Relaxed surfaces of YScNa2Se4 (R-3m)

Miller indices refer to the conventional cell with roughly a = 4.0 Å, c = 41.4 Å. A slab's termination, or an adsorbate's site, needn't be the most stable one. Unless it was free, the lattice is the bulk crystal's, which may come from another functional.

A (01-18) slab (8 Na, 4 Sc, 16 Se and 4 Y atoms), relaxed in r2SCAN:
32
Lattice="4.0323 0 0 0 16.6494 0 0 0 24.268" pbc="T T F"
Se 0 5.008 7.49
Se 0 1.068 7.737
Se 0 13.074 7.738
Na 2.016 7.205 7.767
Na 2.016 15.343 7.765
Y 2.016 3.117 7.851
Se 0 9.478 8.022
Sc 2.016 11.365 8.201
Na 0 5.275 10.501
Y 0 1.001 10.613
Se 2.016 3.044 10.611
Sc 0 9.314 10.729
Na 0 13.464 10.676
Se 2.016 7.478 10.798
Se 2.016 11.221 10.788
Se 2.016 15.664 10.763
Se 0 1.08 13.505
Se 0 5.524 13.48
Sc 2.016 7.431 13.539
Se 0 9.267 13.47
Na 2.016 3.281 13.592
Se 0 13.701 13.657
Y 2.016 15.744 13.655
Na 2.016 11.469 13.766
Sc 0 5.38 16.067
Se 2.016 7.266 16.246
Y 0 13.628 16.417
Na 0 1.402 16.503
Se 2.016 3.671 16.53
Na 0 9.54 16.501
Se 2.016 15.677 16.531
Se 2.016 11.737 16.778

A (0 1 -1 11) slab (16 Na, 8 Sc, 32 Se and 8 Y atoms), relaxed in r2SCAN with the first 24 atoms held:
64
Lattice="8.0646 0 0 2.0161 18.8265 0 0 0 25.5401" pbc="T T F"
Y 2.016 9.326 10.9
Y 6.048 9.326 10.9
Se 4.032 11.321 11.163
Se 8.065 11.321 11.163
Na 2.016 13.493 11.591
Na 6.048 13.493 11.591
Se 4.032 15.682 12.033
Se 8.065 15.682 12.033
Sc 2.016 17.552 12.18
Sc 6.048 17.552 12.18
Se 2.016 0.596 12.328
Se 6.048 0.596 12.328
Na 4.032 2.784 12.77
Na 8.065 2.784 12.77
Se 2.016 4.957 13.198
Se 6.048 4.957 13.198
Y 4.032 6.951 13.46
Y 8.065 6.951 13.46
Se 2.016 8.946 13.723
Se 6.048 8.946 13.723
Na 4.032 11.118 14.151
Na 8.065 11.118 14.151
Se 2.016 13.307 14.593
Se 6.048 13.307 14.593
Na 8.064 8.056 7.774
Se 2.021 9.931 8.066
Se 6.043 9.931 8.067
Y 4.032 11.889 8.466
Y 8.064 11.91 8.476
Se 2.024 13.814 8.463
Se 6.04 13.814 8.456
Na 4.032 15.865 9.007
Na 8.064 15.863 9.006
Se 2.016 18.074 9.46
Se 6.049 18.066 9.483
Se 4.032 2.854 9.683
Se 8.064 2.875 9.69
Sc 2.01 1.086 9.817
Sc 6.054 1.086 9.817
Na 2.06 5.006 10.232
Na 6.004 5.006 10.233
Se 8.065 7.287 10.589
Se 4.032 7.319 10.651
Sc 4.006 15.225 14.805
Sc 8.09 15.225 14.805
Se 2.016 17.094 14.887
Se 6.048 17.108 14.939
Na 1.982 0.502 15.315
Na 6.083 0.502 15.316
Se 8.065 2.549 15.949
Y 2.02 4.465 15.91
Y 6.045 4.465 15.91
Se 4.032 2.529 15.957
Se 4.033 6.452 16.337
Se 8.064 6.458 16.314
Na 2.017 8.798 16.738
Na 6.048 8.798 16.737
Sc 2.016 12.781 17.101
Sc 6.048 12.77 17.083
Se 4.024 11.003 17.209
Se 8.073 11.004 17.213
Se 4.025 14.626 17.455
Se 8.072 14.626 17.454
Na 6.048 16.509 17.77

A (01-15) slab (16 Na, 8 Sc, 32 Se and 8 Y atoms), relaxed in r2SCAN with the first 22 atoms held:
64
Lattice="8.0646 0 0 2.0161 14.9787 0 0 0 28.1707" pbc="T T F"
Se 2.016 6.23 12.078
Se 6.048 6.23 12.078
Na 4.032 4.042 12.419
Na 8.065 4.042 12.419
Se 2.016 1.835 12.751
Se 6.048 1.835 12.751
Sc 4.032 0.027 13.252
Sc 8.065 0.027 13.252
Se 4.032 13.197 13.753
Se 8.065 13.197 13.753
Na 2.016 10.989 14.085
Na 6.048 10.989 14.085
Se 4.032 8.802 14.426
Se 8.065 8.802 14.426
Y 2.016 6.837 14.861
Y 6.048 6.837 14.861
Se 4.032 4.873 15.296
Se 8.065 4.873 15.296
Na 2.016 2.685 15.637
Na 6.048 2.685 15.637
Se 4.032 0.478 15.969
Se 8.065 0.478 15.969
Na 6.048 13.342 7.719
Se 4.041 11.409 7.753
Se 8.056 11.41 7.753
Y 2.015 9.706 8.462
Y 6.049 9.653 8.47
Se 4.018 7.626 8.776
Se 8.079 7.625 8.776
Na 2.025 5.376 9.173
Na 6.039 5.38 9.179
Se 4.032 3.082 9.484
Se 8.064 3.115 9.495
Sc 1.991 1.499 10.217
Sc 6.073 1.499 10.217
Se 6.048 14.583 10.441
Se 2.016 14.611 10.523
Na 3.989 12.373 10.663
Na 8.107 12.373 10.663
Se 2.016 10.172 11.206
Se 6.048 10.173 11.206
Y 4.034 8.183 11.579
Y 8.063 8.183 11.578
Sc 4.029 13.68 16.446
Sc 8.068 13.68 16.447
Se 2.016 11.813 16.805
Se 6.048 11.811 16.812
Na 4.089 9.546 17.422
Na 8.007 9.546 17.422
Se 6.048 7.272 17.728
Se 2.016 7.304 17.814
Y 4.05 5.26 18.016
Y 8.047 5.26 18.016
Se 2.016 3.509 18.709
Se 6.049 3.486 18.709
Na 4.026 1.348 18.877
Na 8.071 1.342 18.871
Se 4.046 14.151 19.097
Se 8.05 14.151 19.097
Sc 6.049 12.23 19.37
Sc 2.015 12.286 19.354
Se 4.017 10.736 20.151
Se 8.079 10.735 20.151
Na 2.016 8.806 20.377

A (0001) slab (4 Na, 2 Sc, 8 Se and 2 Y atoms), relaxed in r2SCAN with the first 6 atoms held:
16
Lattice="4.0323 0 0 0 6.9841 0 0 0 29.1017" pbc="T T F"
Se 0 0 12.815
Se 2.016 3.492 12.815
Na 2.016 1.164 14.699
Na 0 4.656 14.699
Se 0 2.328 16.604
Se 2.016 5.82 16.604
Na 0 6.958 8.113
Se 2.016 1.193 9.517
Se 0 4.625 9.542
Y 0 2.346 11.183
Y 2.016 5.8 11.168
Sc 2.016 3.52 18.076
Sc 0 6.954 18.073
Se 0 4.679 19.54
Se 2.016 1.139 19.562
Na 0 2.345 20.984
